Relaxed structures from a DFT study of the Σ33 (118)[1-10] symmetric tilt grain boundary in bcc W

They can include metastable forms and reference structures, such as a clean host or a free molecule. Learned potentials proposed many of the starting structures, and made any amorphous part.

One form of the boundary (W66), relaxed in r2SCAN:
66
Lattice="4.4816 0 0 2.2408 9.1022 0 0 0 26.3407" pbc="T T T"
W 4.482 4.551 0.019
W 2.241 6.767 0.452
W 4.482 8.96 0.797
W 4.482 2.06 1.162
W 2.241 4.287 1.544
W 4.482 6.505 2.009
W 2.241 8.671 2.402
W 2.241 1.772 2.701
W 4.482 4.036 3.043
W 2.241 6.242 3.615
W 4.482 8.39 4.013
W 4.482 1.466 4.251
W 2.241 3.767 4.523
W 4.482 6.026 5.207
W 2.241 1.253 5.808
W 2.241 8.118 5.804
W 4.482 3.486 5.917
W 2.241 3.486 7.293
W 4.482 1.253 7.401
W 4.482 8.118 7.405
W 2.241 6.026 8.002
W 4.482 3.767 8.686
W 2.241 1.466 8.958
W 2.241 8.39 9.196
W 4.482 6.242 9.594
W 2.241 4.036 10.166
W 4.482 1.772 10.508
W 4.482 8.671 10.807
W 2.241 6.505 11.2
W 4.482 4.287 11.665
W 2.241 2.06 12.047
W 2.241 8.96 12.412
W 4.482 6.767 12.757
W 2.241 4.551 13.19
W 4.482 2.336 13.623
W 2.241 0.142 13.967
W 2.241 7.042 14.333
W 4.482 4.815 14.715
W 2.241 2.597 15.18
W 4.482 0.432 15.573
W 4.482 7.33 15.871
W 2.241 5.067 16.214
W 4.482 2.86 16.786
W 2.241 0.713 17.183
W 2.241 7.636 17.421
W 4.482 5.335 17.693
W 2.241 3.076 18.377
W 4.482 0.984 18.975
W 4.482 7.849 18.978
W 2.241 5.616 19.087
W 4.482 5.616 20.463
W 2.241 0.984 20.575
W 2.241 7.849 20.572
W 4.482 3.076 21.172
W 2.241 5.335 21.857
W 4.482 7.636 22.128
W 4.482 0.713 22.367
W 2.241 2.86 22.764
W 4.482 5.067 23.336
W 2.241 7.33 23.679
W 2.241 0.432 23.977
W 4.482 2.597 24.37
W 2.241 4.815 24.835
W 4.482 7.042 25.217
W 4.482 0.142 25.583
W 2.241 2.336 25.927

One form of the boundary (W132), relaxed in r2SCAN:
132
Lattice="8.9633 0 0 -2.2408 9.1022 0 0 0 26.3149" pbc="T T T"
W 1.12 8.972 0.126
W 5.603 8.968 0.12
W 1.12 2.082 0.563
W 5.603 2.083 0.56
W 3.362 4.266 0.931
W 7.842 4.262 0.937
W 1.118 6.469 1.268
W 5.604 6.471 1.271
W -1.121 8.713 1.632
W 3.361 8.712 1.631
W 7.842 1.821 2.132
W 3.361 1.822 2.156
W 1.111 3.976 2.536
W 5.61 3.972 2.53
W -1.116 6.17 2.813
W 3.356 6.185 2.809
W 1.12 8.454 3.137
W 5.601 8.473 3.133
W 1.12 1.584 3.74
W 5.601 1.584 3.738
W 3.357 3.733 4.19
W 7.846 3.632 4.277
W 1.113 5.892 4.35
W 5.61 5.867 4.342
W -1.105 8.193 4.557
W 3.344 8.191 4.562
W 3.362 1.366 5.395
W 1.119 3.524 5.931
W 5.6 3.524 5.937
W -1.121 5.763 5.934
W 3.36 5.763 5.934
W 5.601 7.92 5.888
W 1.119 7.92 5.98
W 7.844 1.366 6.473
W -1.138 8.191 7.306
W 3.377 8.193 7.311
W 1.128 5.867 7.526
W 5.594 5.892 7.518
W 3.364 3.632 7.591
W 7.838 3.733 7.678
W 1.119 1.584 8.13
W 5.601 1.584 8.128
W 1.119 8.473 8.735
W 5.602 8.454 8.731
W -1.125 6.185 9.059
W 3.365 6.17 9.055
W 1.128 3.972 9.338
W 5.593 3.976 9.332
W 3.36 1.821 9.736
W 7.843 1.822 9.712
W -1.121 8.712 10.237
W 3.361 8.713 10.236
W 1.122 6.471 10.597
W 5.6 6.469 10.6
W 3.36 4.262 10.931
W 7.844 4.266 10.937
W 1.121 2.083 11.308
W 5.602 2.082 11.305
W 1.121 8.968 11.748
W 5.601 8.972 11.742
W 3.362 6.75 12.155
W -1.121 6.75 12.154
W 1.12 4.551 12.513
W 5.602 4.551 12.513
W 3.362 2.352 12.871
W 7.842 2.353 12.87
W 1.12 0.134 13.277
W 5.603 0.13 13.284
W 1.12 7.02 13.717
W 5.602 7.02 13.72
W -1.119 4.84 14.094
W 3.36 4.837 14.088
W 1.119 2.632 14.429
W 5.604 2.634 14.425
W 3.361 0.39 14.789
W 7.843 0.389 14.79
W -1.119 7.281 15.289
W 3.361 7.28 15.314
W 1.112 5.131 15.688
W 5.611 5.126 15.693
W 3.366 2.918 15.966
W 7.839 2.932 15.97
W 1.122 0.629 16.291
W 5.602 0.649 16.294
W 1.121 7.518 16.896
W 5.603 7.518 16.898
W 3.366 5.37 17.348
W -1.123 5.471 17.434
W 1.113 3.235 17.5
W 5.61 3.21 17.507
W 3.379 0.911 17.719
W 7.827 0.909 17.714
W 3.36 7.736 18.553
W 1.122 1.182 19.046
W 5.603 1.182 19.137
W 3.362 3.339 19.091
W 7.844 3.339 19.092
W 1.122 5.579 19.094
W 5.604 5.579 19.089
W -1.121 7.736 19.63
W 3.346 0.909 20.469
W 7.86 0.911 20.464
W 1.128 3.21 20.676
W 5.594 3.235 20.683
W 3.358 5.471 20.749
W -1.116 5.37 20.835
W 1.121 7.518 21.285
W 5.603 7.518 21.287
W 1.121 0.649 21.888
W 5.603 0.629 21.892
W 3.357 2.932 22.213
W 7.848 2.918 22.217
W 1.13 5.126 22.489
W 5.594 5.131 22.495
W -1.12 7.28 22.869
W 3.362 7.281 22.894
W 3.362 0.389 23.393
W 7.843 0.39 23.394
W 1.123 2.634 23.758
W 5.601 2.632 23.754
W -1.121 4.837 24.095
W 3.362 4.84 24.089
W 1.121 7.02 24.463
W 5.601 7.02 24.466
W 1.121 0.13 24.899
W 5.601 0.134 24.906
W 3.36 2.353 25.313
W 7.844 2.352 25.312
W 1.12 4.551 25.67
W 5.602 4.551 25.67
W -1.12 6.75 26.028
W 3.36 6.75 26.029

One form of the boundary (W132), relaxed in r2SCAN:
132
Lattice="8.9633 0 0 2.2408 9.1022 0 0 0 26.2564" pbc="T T T"
W 4.485 0.975 0.359
W 8.961 0.978 0.362
W 2.238 3.179 0.752
W 6.725 3.171 0.779
W 4.486 5.359 1.113
W 8.959 5.376 1.141
W 2.233 7.586 1.452
W 6.731 7.578 1.458
W 2.242 0.717 1.844
W 6.721 0.716 1.936
W 4.492 2.909 2.363
W 8.951 2.916 2.371
W 6.722 5.039 2.727
W 2.24 5.093 2.688
W 4.486 7.283 2.947
W 8.96 7.351 3.025
W 4.496 0.47 3.42
W 8.948 0.474 3.417
W 2.239 2.701 3.918
W 6.725 2.445 4.255
W 4.497 4.796 4.29
W 8.947 4.81 4.293
W 6.71 7.041 4.462
W 2.252 7.056 4.458
W 2.241 0.189 4.718
W 5.417 0.186 5.936
W 8.022 0.19 5.936
W 4.298 2.489 5.936
W 9.147 2.495 5.936
W 6.719 4.637 5.936
W 2.245 4.696 5.936
W 4.482 6.873 5.936
W 8.965 6.893 5.936
W 2.241 0.189 7.154
W 6.71 7.041 7.411
W 2.252 7.056 7.415
W 6.725 2.445 7.617
W 4.497 4.796 7.582
W 8.947 4.81 7.579
W 2.239 2.701 7.955
W 4.496 0.47 8.452
W 8.948 0.474 8.455
W 8.96 7.351 8.847
W 4.486 7.283 8.926
W 6.722 5.039 9.146
W 2.24 5.093 9.185
W 4.492 2.909 9.509
W 8.951 2.916 9.502
W 6.721 0.716 9.936
W 2.242 0.717 10.029
W 2.233 7.586 10.42
W 6.731 7.578 10.414
W 8.959 5.376 10.732
W 4.486 5.359 10.76
W 2.238 3.179 11.121
W 6.725 3.171 11.093
W 4.485 0.975 11.514
W 8.961 0.978 11.511
W 8.962 7.859 11.923
W 4.483 7.858 11.955
W 2.238 5.649 12.326
W 6.725 5.646 12.309
W 4.479 3.457 12.692
W 8.966 3.453 12.675
W 6.721 1.244 13.046
W 2.242 1.243 13.078
W 2.243 8.124 13.49
W 6.719 8.127 13.487
W 4.479 5.931 13.907
W 8.966 5.923 13.88
W 6.718 3.744 14.241
W 2.245 3.726 14.269
W 4.473 1.524 14.586
W 8.971 1.517 14.581
W 8.962 8.385 14.972
W 4.483 8.387 15.064
W 2.253 6.186 15.499
W 6.712 6.193 15.492
W 8.965 4.009 15.816
W 4.482 4.063 15.855
W 6.718 1.819 16.075
W 2.244 1.751 16.154
W 2.256 8.628 16.545
W 6.708 8.632 16.548
W 8.965 6.401 17.046
W 2.257 4.293 17.421
W 6.707 4.306 17.419
W 4.479 6.657 17.384
W 8.952 2.046 17.586
W 4.494 2.062 17.59
W 8.963 8.913 17.846
W 2.239 2.209 19.064
W 6.722 2.229 19.064
W 8.959 4.406 19.064
W 4.485 4.466 19.064
W 2.057 6.607 19.064
W 6.906 6.613 19.064
W 3.182 8.912 19.064
W 5.787 8.916 19.064
W 8.963 8.913 20.283
W 8.952 2.046 20.543
W 4.494 2.062 20.539
W 2.257 4.293 20.707
W 6.707 4.306 20.71
W 4.479 6.657 20.745
W 8.965 6.401 21.083
W 2.256 8.628 21.584
W 6.708 8.632 21.58
W 2.244 1.751 21.975
W 6.718 1.819 22.054
W 8.965 4.009 22.313
W 4.482 4.063 22.274
W 2.253 6.186 22.63
W 6.712 6.193 22.637
W 4.483 8.387 23.064
W 8.962 8.385 23.157
W 4.473 1.524 23.542
W 8.971 1.517 23.548
W 2.245 3.726 23.86
W 6.718 3.744 23.888
W 4.479 5.931 24.222
W 8.966 5.923 24.249
W 2.243 8.124 24.639
W 6.719 8.127 24.642
W 2.242 1.243 25.051
W 6.721 1.244 25.083
W 4.479 3.457 25.437
W 8.966 3.453 25.454
W 2.238 5.649 25.803
W 6.725 5.646 25.82
W 4.483 7.858 26.174
W 8.962 7.859 26.206

One form of the boundary (W66), relaxed in r2SCAN:
66
Lattice="4.4816 0 0 2.2408 9.1022 0 0 0 26.0806" pbc="T T T"
W 0.543 0.135 0.037
W 2.81 2.344 0.427
W 5.068 4.551 0.817
W 2.81 6.758 1.207
W 5.025 8.967 1.598
W 0.554 2.073 1.988
W 2.837 4.277 2.38
W 5.073 6.483 2.752
W 2.763 8.691 3.155
W 2.76 1.795 3.533
W 5.119 4.004 3.946
W 2.894 6.213 4.317
W 4.942 8.418 4.705
W 0.405 1.552 5.092
W 2.975 3.74 5.521
W 5.31 5.952 5.832
W 2.515 8.199 6.349
W 2.399 1.19 6.57
W 1.12 3.621 7.337
W 3.361 5.67 7.337
W 4.323 1.19 8.105
W 4.208 8.199 8.326
W 5.894 5.952 8.842
W 3.747 3.74 9.153
W 1.836 1.552 9.582
W 6.262 8.418 9.969
W 3.829 6.213 10.358
W 1.603 4.004 10.729
W 3.962 1.795 11.142
W 3.959 8.691 11.52
W 1.65 6.483 11.923
W 3.886 4.277 12.295
W 1.686 2.073 12.687
W 6.179 8.967 13.077
W 3.912 6.758 13.467
W 1.654 4.551 13.857
W 3.912 2.344 14.248
W 1.698 0.135 14.638
W 6.168 7.029 15.028
W 3.886 4.825 15.42
W 1.65 2.619 15.792
W 3.959 0.411 16.195
W 3.962 7.308 16.573
W 1.603 5.099 16.986
W 3.829 2.889 17.357
W 1.78 0.685 17.746
W 6.317 7.551 18.133
W 3.747 5.362 18.562
W 1.412 3.15 18.873
W 4.208 0.903 19.389
W 4.323 7.912 19.61
W 3.361 3.433 20.378
W 5.602 5.481 20.378
W 2.399 7.912 21.145
W 2.515 0.903 21.366
W 0.828 3.15 21.882
W 2.975 5.362 22.193
W 4.887 7.551 22.622
W 0.461 0.685 23.009
W 2.894 2.889 23.398
W 5.119 5.099 23.769
W 2.76 7.308 24.182
W 2.763 0.411 24.56
W 5.073 2.619 24.963
W 2.837 4.825 25.335
W 5.036 7.029 25.727

One form of the boundary (W66), relaxed in r2SCAN:
66
Lattice="4.4816 0 0 2.2408 9.1022 0 0 0 26.3702" pbc="T T T"
W 3.361 5.797 0.055
W 5.602 8.007 0.439
W 1.12 1.095 0.8
W 3.361 3.305 1.184
W 5.602 5.528 1.612
W 3.361 7.729 2.019
W 3.361 0.812 2.381
W 1.12 3.036 2.705
W 3.361 5.277 3.114
W 5.602 7.463 3.61
W 1.12 0.528 3.972
W 3.361 2.729 4.217
W 5.602 5.009 4.687
W 3.361 7.216 5.269
W 3.361 0.227 5.59
W 1.12 2.512 5.739
W 3.361 4.713 5.993
W 1.12 0.127 7.212
W 3.361 2.319 7.212
W 5.602 6.94 7.212
W 3.361 4.713 8.431
W 1.12 2.512 8.685
W 3.361 0.227 8.834
W 3.361 7.216 9.155
W 5.602 5.009 9.737
W 3.361 2.729 10.207
W 1.12 0.528 10.452
W 5.602 7.463 10.814
W 3.361 5.277 11.31
W 1.12 3.036 11.719
W 3.361 0.812 12.043
W 3.361 7.729 12.405
W 5.602 5.528 12.812
W 3.361 3.305 13.24
W 1.12 1.095 13.624
W 5.602 8.007 13.985
W 3.361 5.797 14.369
W 1.12 3.575 14.797
W 3.361 1.373 15.205
W 3.361 8.29 15.566
W 5.602 6.066 15.89
W 3.361 3.825 16.299
W 1.12 1.639 16.796
W 5.602 8.574 17.158
W 3.361 6.373 17.402
W 1.12 4.093 17.872
W 3.361 1.886 18.454
W 3.361 8.875 18.775
W 5.602 6.59 18.924
W 3.361 4.389 19.178
W 1.12 2.162 20.397
W 3.361 6.784 20.397
W 5.602 8.975 20.397
W 3.361 4.389 21.616
W 5.602 6.59 21.87
W 3.361 8.875 22.019
W 3.361 1.886 22.34
W 1.12 4.093 22.922
W 3.361 6.373 23.392
W 5.602 8.574 23.637
W 1.12 1.639 23.999
W 3.361 3.825 24.495
W 5.602 6.066 24.905
W 3.361 8.29 25.228
W 3.361 1.373 25.59
W 1.12 3.575 25.997

The cleaved cell (W66), relaxed in r2SCAN:
66
Lattice="4.4816 0 0 2.2408 9.1022 0 0 0 39.3407" pbc="T T F"
W 2.243 3.27 7.042
W 4.484 1.525 7.343
W 4.484 8.211 7.777
W 2.243 5.806 8.102
W 4.484 3.761 8.418
W 2.243 1.489 8.81
W 2.243 8.414 9.123
W 4.484 6.248 9.52
W 2.243 4.035 9.974
W 4.484 1.808 10.392
W 4.484 8.689 10.793
W 2.243 6.51 11.142
W 4.484 4.296 11.52
W 2.243 2.073 11.931
W 2.243 8.977 12.308
W 4.484 6.772 12.674
W 2.243 4.552 13.068
W 4.484 2.345 13.515
W 2.243 0.159 13.892
W 2.243 7.051 14.238
W 4.484 4.817 14.598
W 2.243 2.608 15.073
W 4.484 0.439 15.465
W 4.484 7.338 15.776
W 2.243 5.07 16.106
W 4.484 2.865 16.678
W 2.243 0.717 17.091
W 2.243 7.638 17.319
W 4.484 5.335 17.587
W 2.243 3.079 18.283
W 4.484 0.983 18.861
W 4.484 7.848 18.88
W 2.243 5.614 18.983
W 4.484 5.614 20.357
W 2.243 0.983 20.48
W 2.243 7.848 20.461
W 4.484 3.079 21.058
W 2.243 5.335 21.754
W 4.484 7.638 22.022
W 4.484 0.717 22.25
W 2.243 2.865 22.663
W 4.484 5.07 23.235
W 2.243 7.338 23.565
W 2.243 0.439 23.876
W 4.484 2.608 24.268
W 2.243 4.817 24.743
W 4.484 7.051 25.103
W 4.484 0.159 25.449
W 2.243 2.345 25.825
W 4.484 4.552 26.272
W 2.243 6.772 26.666
W 4.484 8.977 27.033
W 4.484 2.073 27.409
W 2.243 4.296 27.821
W 4.484 6.51 28.199
W 2.243 8.689 28.547
W 2.243 1.808 28.948
W 4.484 4.035 29.367
W 2.243 6.248 29.821
W 4.484 8.414 30.217
W 4.484 1.489 30.531
W 2.243 3.761 30.923
W 4.484 5.806 31.239
W 2.243 8.211 31.564
W 2.243 1.525 31.998
W 4.484 3.27 32.299

The cleaved cell (W66, net moment 0.8 μB), relaxed in r2SCAN:
66
Lattice="4.4816 0 0 2.2408 9.1022 0 0 0 39.3407" pbc="T T F"
W 2.243 7.906 6.693
W 2.243 3.424 7.422
W 4.484 1.137 7.725
W 4.484 8.135 8.016
W 2.243 5.938 8.39
W 4.484 3.717 8.766
W 2.243 1.517 9.143
W 2.243 8.413 9.627
W 4.484 6.191 9.916
W 2.243 4.012 10.368
W 4.484 1.807 10.754
W 4.484 8.688 11.141
W 2.243 6.475 11.519
W 4.484 4.27 11.894
W 2.243 2.069 12.291
W 2.243 8.973 12.722
W 4.484 6.757 13.051
W 2.243 4.544 13.453
W 4.484 2.338 13.886
W 2.243 0.145 14.256
W 2.243 7.038 14.619
W 4.484 4.808 14.981
W 2.243 2.596 15.443
W 4.484 0.43 15.858
W 4.484 7.327 16.149
W 2.243 5.064 16.493
W 4.484 2.863 17.055
W 2.243 0.712 17.458
W 2.243 7.631 17.702
W 4.484 5.33 17.974
W 2.243 3.076 18.649
W 4.484 0.989 19.242
W 4.484 7.852 19.249
W 2.243 5.609 19.374
W 4.484 5.642 20.745
W 2.243 1.001 20.843
W 2.243 7.865 20.841
W 4.484 3.1 21.435
W 2.243 5.369 22.141
W 4.484 7.67 22.395
W 4.484 0.741 22.637
W 2.243 2.893 23.034
W 4.484 5.097 23.616
W 2.243 7.364 23.948
W 2.243 0.469 24.248
W 4.484 2.634 24.642
W 2.243 4.841 25.122
W 4.484 7.079 25.473
W 4.484 0.187 25.848
W 2.243 2.381 26.194
W 4.484 4.59 26.652
W 2.243 6.806 27.042
W 4.484 9.004 27.388
W 4.484 2.101 27.766
W 2.243 4.323 28.201
W 4.484 6.551 28.578
W 2.243 8.703 28.997
W 2.243 1.829 29.304
W 4.484 4.059 29.741
W 2.243 6.258 30.163
W 4.484 8.427 30.533
W 4.484 1.533 30.859
W 2.243 3.782 31.303
W 4.484 5.858 31.552
W 2.243 1.514 32.313
W 4.484 3.232 32.647
